Relaxed surfaces of ZrSnO4 (P2/c)

Miller indices refer to the conventional cell with roughly a = 4.9 Å, b = 5.7 Å, c = 5.2 Å, beta = 91.7°. A slab's termination, or an adsorbate's site, needn't be the most stable one. Unless it was free, the lattice is the bulk crystal's, which may come from another functional.

A (021) slab (40 O, 10 Sn and 10 Zr atoms), relaxed in r2SCAN:
60
Lattice="4.8753 0 0 -0.3124 11.9512 0 0 0 26.9176" pbc="T T F"
O 1.685 3.543 7.414
O 0.521 9.549 7.441
O 1.272 0.651 7.555
O 0.79 6.59 7.569
Zr 2.11 5.279 8.222
Sn -0.17 11.18 8.304
Zr 2.254 2.035 8.572
Sn -0.129 8.035 8.587
O 3.509 3.765 9.145
O 3.462 9.676 9.148
O 3.77 0.608 9.211
O 3.324 6.731 9.225
O 1.179 5.254 10.026
O 0.795 11.278 10.114
O 1.027 2.263 10.178
O 1.099 8.21 10.193
Sn 4.697 3.889 10.719
Zr 2.203 9.908 10.718
Sn 4.82 0.701 11.115
Zr 2.252 6.68 11.172
O 3.671 2.314 11.653
O 3.323 8.354 11.719
O 3.595 5.258 11.814
O 3.239 11.276 11.88
O 0.92 3.956 12.532
O 1.06 9.869 12.587
O 1.261 0.826 12.674
O 0.878 6.856 12.717
Zr 2.298 2.55 13.183
Sn 4.619 8.505 13.279
Sn 4.663 5.296 13.639
Zr 2.108 11.252 13.734
O 3.458 1.024 14.244
O 3.529 6.946 14.201
O 3.346 3.932 14.331
O 3.487 9.845 14.386
O 1.167 2.526 15.038
O 0.812 8.544 15.103
O 1.084 5.447 15.198
O 0.736 11.487 15.264
Zr 2.155 7.121 15.746
Sn 4.775 1.149 15.803
Zr 2.204 3.894 16.2
Sn 4.585 9.912 16.199
O 3.308 5.591 16.724
O 3.38 11.538 16.74
O 3.612 2.523 16.804
O 3.228 8.547 16.892
O 0.949 1.242 17.706
O 1.083 7.071 17.693
O 0.945 4.125 17.769
O 0.898 10.036 17.773
Sn 4.535 5.766 18.331
Zr 2.153 11.767 18.345
Sn 4.577 2.622 18.614
Zr 2.297 8.522 18.695
O 3.616 7.211 19.349
O 3.447 1.199 19.363
O 3.886 4.252 19.476
O 2.722 10.259 19.503

A (12-1) slab (40 O, 10 Sn and 10 Zr atoms), relaxed in r2SCAN:
60
Lattice="7.0541 0 0 0.5311 9.2408 0 0 0 26.876" pbc="T T F"
O 4.504 7.727 7.611
O 0.937 7.618 7.771
O 2.118 0.913 8.145
O 5.923 0.976 8.461
Zr 2.743 8.154 8.467
Sn 6.224 8.18 8.515
Sn 0.735 1.543 9.409
Zr 4.433 1.905 9.849
O 1.088 4.647 9.849
O 4.714 9.09 9.928
O 4.291 4.106 9.991
O 6.368 2.734 10.106
O 6.029 6.798 10.077
O 1.117 8.903 10.13
O 3.044 6.986 10.21
O 2.401 2.065 10.518
Zr 6.304 4.797 10.554
Sn 2.733 5.085 10.889
Sn 4.655 7.75 11.433
O 4.559 1.767 11.925
Zr 1.231 8.239 12.04
O 1.304 6.179 12.145
O 4.35 5.862 12.187
O 3.204 8.881 12.327
O 0.552 1.191 12.395
O 6.467 4.118 12.453
Zr 2.526 1.786 12.637
O 2.424 3.869 12.556
O 6.265 8.217 12.599
Sn 6.079 2.227 13.193
Sn 0.975 4.886 13.683
Zr 4.528 5.328 14.239
O 4.63 3.245 14.32
O 1.32 8.137 14.277
O 0.587 2.995 14.423
O 6.503 5.922 14.481
O 4.382 7.474 14.549
O 5.75 0.935 14.731
O 2.704 1.252 14.689
Zr 6.354 8.116 14.836
O 2.495 5.347 14.951
Sn 2.93 8.604 15.443
Sn 4.321 2.029 15.987
Zr 0.75 2.317 16.322
O 4.653 5.049 16.358
O 4.01 0.128 16.666
O 6.469 7.451 16.746
O 1.025 0.316 16.799
O 0.686 4.38 16.77
O 2.763 3.008 16.885
O 2.871 7.265 16.948
O 5.966 2.467 17.027
Zr 2.621 5.209 17.027
Sn 6.319 5.571 17.467
O 1.131 6.138 18.415
Sn 1.362 8.175 18.361
Zr 4.842 8.2 18.409
O 4.936 6.201 18.731
O 6.649 8.737 19.105
O 3.082 8.628 19.265

A (001) slab (16 O, 4 Sn and 4 Zr atoms), relaxed in r2SCAN:
24
Lattice="4.8753 0 0 0 5.7331 0 0 0 24.7436" pbc="T T F"
O 3.888 2.466 7.595
O 3.597 5.342 7.596
Zr 2.701 3.823 8.404
Sn 4.749 0.955 8.505
O 1.408 2.161 9.189
O 1.034 5.089 9.25
O 3.513 3.549 10.215
O 3.774 0.672 10.263
Zr 2.321 1.875 11.046
Sn 0.007 4.802 11.045
O 1.267 3.5 11.926
O 1.025 0.63 11.997
O 3.694 5.103 12.747
O 3.452 2.233 12.818
Sn 4.712 0.931 13.699
Zr 2.398 3.858 13.698
O 1.206 2.184 14.529
O 0.945 5.061 14.48
O 3.685 0.644 15.494
O 3.311 3.572 15.555
Sn 4.846 4.779 16.239
Zr 2.019 1.91 16.339
O 1.122 0.391 17.147
O 0.832 3.267 17.149

A (031) slab (48 O, 12 Sn and 12 Zr atoms), relaxed in r2SCAN:
72
Lattice="4.8753 0 0 -0.4686 16.7417 0 0 0 26.7133" pbc="T T F"
O 1.446 0.555 7.73
O 0.572 14.088 7.983
O 3.543 3.302 8.541
O 0.693 11.202 8.492
Sn -0.047 15.826 8.601
O 1.504 8.184 8.738
Zr 2.502 1.717 8.966
O 1.013 5.324 9.274
Zr 1.993 9.976 9.346
Sn -0.19 12.753 9.332
O 3.945 0.37 9.418
O 3.511 14.448 9.673
Sn 4.635 4.036 10.056
Zr 1.993 6.807 10.082
O 3.236 11.547 10.136
O 1.031 2.373 10.191
O 0.897 16.288 10.37
O 3.317 8.605 10.464
O 3.448 5.475 10.947
O 1.052 13.177 10.881
O 1.039 10.213 11.134
O 3.522 2.452 11.167
Zr 2.213 14.872 11.191
Sn 0.009 0.886 11.261
O 0.77 7.244 11.639
O 0.746 4.321 11.958
Sn 4.521 8.955 11.994
Zr 2.17 11.768 12.064
O 3.184 16.371 12.184
O 3.278 13.483 12.41
Zr 2.204 3.076 12.677
O 1.258 1.233 12.767
Sn 4.523 5.833 12.764
O 3.485 10.47 12.937
O 1.022 15.134 13.03
O 3.445 7.545 13.15
O 0.806 12.16 13.563
O 3.228 4.57 13.684
O 0.766 9.235 13.776
O 3.461 1.73 13.946
Sn -0.272 13.871 13.949
Zr 2.046 16.629 14.036
O 0.973 6.222 14.303
O 1.066 3.334 14.529
Zr 2.08 7.936 14.65
Sn -0.27 10.749 14.719
O 3.505 15.384 14.756
O 3.481 12.461 15.074
O 1.197 0.511 15.547
Sn 4.71 2.077 15.452
Zr 2.038 4.832 15.523
O 3.211 9.491 15.58
O 3.198 6.527 15.832
O 0.803 14.229 15.767
O 0.933 11.099 16.249
O 3.354 3.417 16.343
O 3.688 0.59 16.523
O 1.014 8.158 16.577
Zr 2.257 12.898 16.631
Sn -0.384 15.669 16.657
O 0.74 5.257 17.04
O 0.775 2.593 17.295
Sn 4.44 6.951 17.381
Zr 2.258 9.728 17.368
O 3.238 14.381 17.439
Zr 2.217 1.246 17.747
O 2.746 11.52 17.975
Sn 4.297 3.879 18.112
O 3.558 8.503 18.221
O 0.708 16.403 18.173
O 3.678 5.616 18.731
O 3.273 2.408 18.984

A (211) slab (48 O, 12 Sn and 12 Zr atoms), relaxed in r2SCAN:
72
Lattice="7.7707 0 0 -0.591 9.2372 0 0 0 26.9729" pbc="T T F"
O 5.933 0.181 7.363
O 5.725 4.15 7.493
Zr 5.648 2.005 7.937
O 0.203 6.927 8.103
O 3.036 7.914 8.08
O 3.518 2.824 8.249
Sn 6.934 5.379 8.462
Sn 3.866 4.717 8.749
O 7.336 2.253 8.834
O 5.149 6.251 8.867
Zr 4.765 8.334 8.975
O 2.183 5.476 9.449
Zr 1.631 7.73 9.39
O 4.91 1.052 9.561
O 1.931 0.539 9.748
O 7.273 4.677 10.25
Sn 3.304 1.978 10.271
O 6.507 8.736 10.295
Sn 0.162 1.397 10.523
O 4.372 3.822 10.488
O 3.41 7.853 10.641
O 1.601 2.897 10.916
O 0.763 6.937 11.243
Zr 1.347 4.926 11.366
O 6.493 2.31 11.682
Zr 5.885 4.356 11.807
O 5.598 6.39 11.894
O 3.745 1.44 12.178
Sn 6.992 7.897 12.151
O 0.742 0.506 12.359
O 2.946 5.437 12.514
Sn 3.824 7.319 12.526
O -0.05 4.589 12.87
O 5.236 8.778 12.939
Zr 5.584 1.53 13.367
O 4.973 3.646 13.474
O 2.305 8.253 13.499
Zr 2.285 1.132 13.606
O 2.041 3.121 14.034
O -0.442 7.31 14.103
Sn 3.454 4.58 14.447
O 4.332 6.462 14.458
O 7.127 2.156 14.614
O 4.123 1.222 14.794
Sn 0.286 4.002 14.822
O 1.68 5.509 15.078
Zr 1.392 7.543 15.166
O 1.376 0.352 15.291
Zr 5.931 6.973 15.607
O 6.515 4.962 15.73
O 5.676 9.002 16.057
O 3.868 4.046 16.332
Sn -0.064 1.265 16.45
O 2.905 8.077 16.485
Sn 4.564 0.684 16.702
O 0.771 3.163 16.678
O 0.005 7.222 16.723
O 5.937 2.122 17.225
O 2.959 1.61 17.412
O 5.095 6.423 17.524
Zr 5.647 4.169 17.582
Zr 2.513 3.565 17.998
O 0.533 0.409 18.139
O 2.128 5.648 18.106
Sn 3.412 7.182 18.224
Sn 0.343 6.52 18.511
O 3.76 9.075 18.724
O 4.242 3.985 18.893
O 7.075 4.973 18.87
Zr 2.221 0.657 19.036
O 1.553 7.749 19.48
O 1.936 2.481 19.61

A (121) slab (40 O, 10 Sn and 10 Zr atoms), relaxed in r2SCAN:
60
Lattice="7.2668 0 0 -0.5156 9.0754 0 0 0 26.7065" pbc="T T F"
O 1.927 8.243 7.489
O 5.631 7.967 7.733
O 0.157 1.468 7.849
O 4.523 1.429 8.121
Sn 3.772 8.552 8.095
Zr 0.147 8.731 8.408
Zr 6.091 2.136 9.143
O 0.476 3.412 9.728
O 5.835 5.417 9.702
O 2.152 0.834 9.786
O 2.508 4.921 9.943
O 3.59 7.691 9.924
Sn 2.41 2.804 9.964
O 6.559 0.459 10.103
O 0.748 7.381 10.068
Sn 0.483 5.415 10.263
O 4.396 2.938 10.353
Zr 4.232 5.875 10.742
Zr 2.13 8.52 11.291
O 2.321 2.728 11.997
O 5.521 7.149 11.987
Sn 6.27 0.086 12.071
O 4.25 0.584 12.06
O 0.242 4.997 12.206
O 6.373 2.188 12.33
O 2.652 6.771 12.259
O 4.63 4.69 12.439
O 1.044 0.001 12.526
Sn 4.357 2.675 12.475
Zr 0.714 3.199 13.188
Zr 6.037 5.876 13.519
Sn 2.394 6.401 14.232
O 5.708 9.074 14.18
O 2.121 4.385 14.267
O 4.099 2.305 14.448
O 0.378 6.888 14.376
O 6.509 4.078 14.5
O 2.501 8.492 14.647
Sn 0.481 8.989 14.636
O 1.23 1.926 14.72
O 4.43 6.347 14.71
Zr 4.621 0.555 15.415
Zr 2.52 3.201 15.965
Sn 6.268 3.66 16.443
O 2.355 6.138 16.353
O 6.003 1.694 16.638
O 0.192 8.616 16.603
Sn 4.341 6.272 16.743
O 3.161 1.384 16.782
O 4.243 4.154 16.764
O 4.6 8.241 16.92
O 0.916 3.659 17.004
O 6.275 5.663 16.979
Zr 0.661 6.939 17.564
Zr 6.605 0.344 18.299
Sn 2.98 0.524 18.612
O 2.228 7.647 18.586
O 6.594 7.607 18.857
O 1.12 1.108 18.973
O 4.825 0.832 19.217

A (130) slab (48 O, 12 Sn and 12 Zr atoms), relaxed in r2SCAN:
72
Lattice="5.2455 0 0 0.4355 15.7034 0 0 0 25.3529" pbc="T T F"
O 5.421 7.219 7.542
O 3.12 14.937 7.457
O 5.491 12.95 8.23
Zr 3.613 0.773 8.335
O 2.177 2.064 8.296
O 2.765 5.018 8.394
Sn 4.515 8.749 8.426
O 0.633 10.174 8.437
Sn 1.73 14.138 8.566
Zr 1.458 6.382 8.837
O 0.27 0.098 8.895
O 2.748 7.962 9.006
O 4.679 2.588 9.215
O 3.426 10.388 9.187
Zr 4.609 12.004 9.736
Sn 3.759 4.224 9.946
O 2.794 13.127 9.882
Zr 1.144 1.761 9.968
Sn 1.774 9.576 10.041
O 0.154 5.457 10.11
O 2.906 0.323 10.154
O 5.438 8.133 10.166
O 2.13 3.344 10.839
O 0.886 11.165 10.869
O 2.794 5.897 10.979
O 5.405 13.701 10.983
O 0.344 0.84 11.706
Zr 4.135 7.386 11.71
O 2.534 8.731 11.742
O 4.72 3.75 11.84
O 3.578 11.591 11.79
Sn 4.402 15.308 11.799
Sn 1.217 4.859 11.936
Zr 1.87 12.755 11.862
O 2.696 14.479 12.528
O 0.535 6.613 12.641
O 5.146 9.091 12.712
O 2.985 1.225 12.825
Sn 4.464 10.845 13.417
Zr 3.811 2.948 13.49
O 0.961 11.954 13.513
Sn 1.279 0.396 13.554
O 2.103 4.112 13.563
O 3.147 6.973 13.611
Zr 1.546 8.317 13.643
O 5.337 14.864 13.647
O 0.276 2.002 14.37
O 2.887 9.806 14.374
O 4.795 4.538 14.483
O 3.551 12.359 14.514
O 0.243 7.571 15.187
O 5.527 10.246 15.243
O 2.775 15.38 15.199
Sn 3.907 6.127 15.312
Sn 1.922 11.479 15.407
Zr 4.537 13.942 15.385
O 2.887 2.576 15.471
Zr 1.072 3.7 15.617
O 1.002 13.115 16.138
O 2.255 5.316 16.166
O 2.933 7.742 16.347
Zr 4.223 9.321 16.516
O 5.411 15.606 16.458
Sn 3.951 1.565 16.787
O 5.048 5.529 16.916
Sn 1.166 6.954 16.927
O 2.916 10.685 16.959
Zr 2.068 14.931 17.018
O 0.19 2.753 17.123
O 3.504 13.64 17.056
O 0.26 8.484 17.811
O 2.561 0.766 17.896

A (120) slab (40 O, 10 Sn and 10 Zr atoms), relaxed in r2SCAN:
60
Lattice="5.2455 0 0 0.2904 11.3074 0 0 0 27.428" pbc="T T F"
O 2.859 9.675 7.548
O 2.154 1.318 7.758
Zr 3.545 0.014 8.038
O 4.682 2.077 8.618
O 5.222 7.862 8.575
O 0.505 10.845 8.713
Sn 1.446 9.098 8.795
O 0.176 5.169 9.185
Sn 4.006 3.79 9.385
Zr 1.146 1.342 9.49
O 2.991 5.523 9.882
O 3.161 11.266 9.92
O 2.212 3.049 9.956
Zr 4.324 7.126 10.198
O 2.573 8.335 10.211
Sn 1.364 4.756 10.837
O 5.238 9.064 11.063
O 4.959 3.476 11.161
O 0.376 0.638 11.347
O 0.632 6.527 11.428
Sn 4.245 10.775 11.614
Zr 1.625 8.226 12.214
O 3.324 7.104 12.342
O 3.04 1.24 12.439
O 2.564 10.046 12.541
O 2.287 4.186 12.572
Zr 3.989 2.981 12.918
Sn 1.301 0.478 13.267
O 5.145 10.62 13.509
O 0.492 2.277 13.744
O 4.899 4.831 13.684
O 0.536 7.795 13.919
Sn 4.09 6.629 14.161
Zr 1.402 4.126 14.51
O 3.103 2.921 14.856
O 3.117 8.369 14.887
O 2.351 5.867 14.989
O 2.067 0.003 15.086
Zr 4.056 10.189 15.214
Sn 1.436 7.64 15.814
O 4.759 0.58 16
O 5.015 6.469 16.081
O 0.431 3.631 16.267
O 0.443 9.35 16.365
Sn 4.026 2.351 16.591
O 3.108 10.08 17.217
Zr 1.357 11.288 17.23
O 2.399 1.584 17.546
O 3.178 4.058 17.472
O 2.52 7.149 17.508
Zr 4.245 5.766 17.938
Sn 1.385 3.317 18.043
O 5.215 1.938 18.243
Sn 4.235 9.316 18.633
O 5.176 7.569 18.715
O 0.709 5.03 18.81
O 0.459 10.552 18.853
Zr 1.846 7.093 19.39
O 3.237 5.79 19.67
O 2.823 8.74 19.88
